Relaxed point defects in Ti2MoB4C (R-3m)

Each is one defect in a periodic cell, named by the atoms that it adds and removes. Nearby atoms may have rearranged, and its site needn't be the most stable one. Unless it was free, the lattice is the bulk crystal's, which may come from another functional.

One interstitial H atom (B24C6HMo6Ti12), relaxed in r2SCAN with the lattice free:
49
Lattice="0 1.7552 -17.9627 0 -7.0178 17.963 -4.5582 -16.6669 35.9262" pbc="T T T"
C 0 -0.001 -10.244
B -1.519 -4.388 -1.642
H -1.519 -4.389 -0.247
B -1.519 -6.143 1.606
B 0 -3.511 1.606
B 0 -1.756 1.619
B -1.519 -6.142 4.756
B 0 -3.511 4.756
Mo -1.519 -7.896 6.445
Mo 0 -5.266 6.445
Ti -1.519 -6.143 8.971
Ti 0 -3.512 8.97
C -3.038 -10.529 10.225
C -1.519 -7.898 10.225
C 0 -5.266 10.225
Mo -1.519 -9.65 11.498
B -3.038 -10.53 13.132
B -1.519 -7.898 13.131
B 0 -5.267 13.131
B -1.519 -6.144 13.19
Ti -3.041 -12.285 14.705
Ti -1.519 -9.648 14.705
B -3.054 -10.52 16.3
B -1.519 -7.916 16.3
Ti -3.071 -12.302 17.957
Ti -1.519 -9.614 17.957
B -3.038 -14.037 19.582
B -1.519 -11.405 19.618
Ti -3.041 -12.284 21.202
Ti -1.519 -9.648 21.203
B -3.038 -15.791 22.719
B -4.558 -16.668 22.773
B -3.038 -14.036 22.773
B -1.519 -11.405 22.773
Mo -3.038 -12.284 24.408
C -3.038 -14.037 25.682
C -1.519 -11.406 25.681
Ti -3.038 -15.792 26.934
Mo -4.557 -16.67 29.461
Mo -3.039 -14.038 29.461
B -4.558 -18.424 31.152
B -3.038 -15.793 31.152
Ti -4.555 -16.672 32.668
B -4.542 -20.169 34.264
B -4.558 -18.423 34.306
B -3.038 -15.792 34.305
Ti -4.525 -16.688 35.92
B -3.038 -17.547 37.532
Ti -4.555 -21.934 39.166
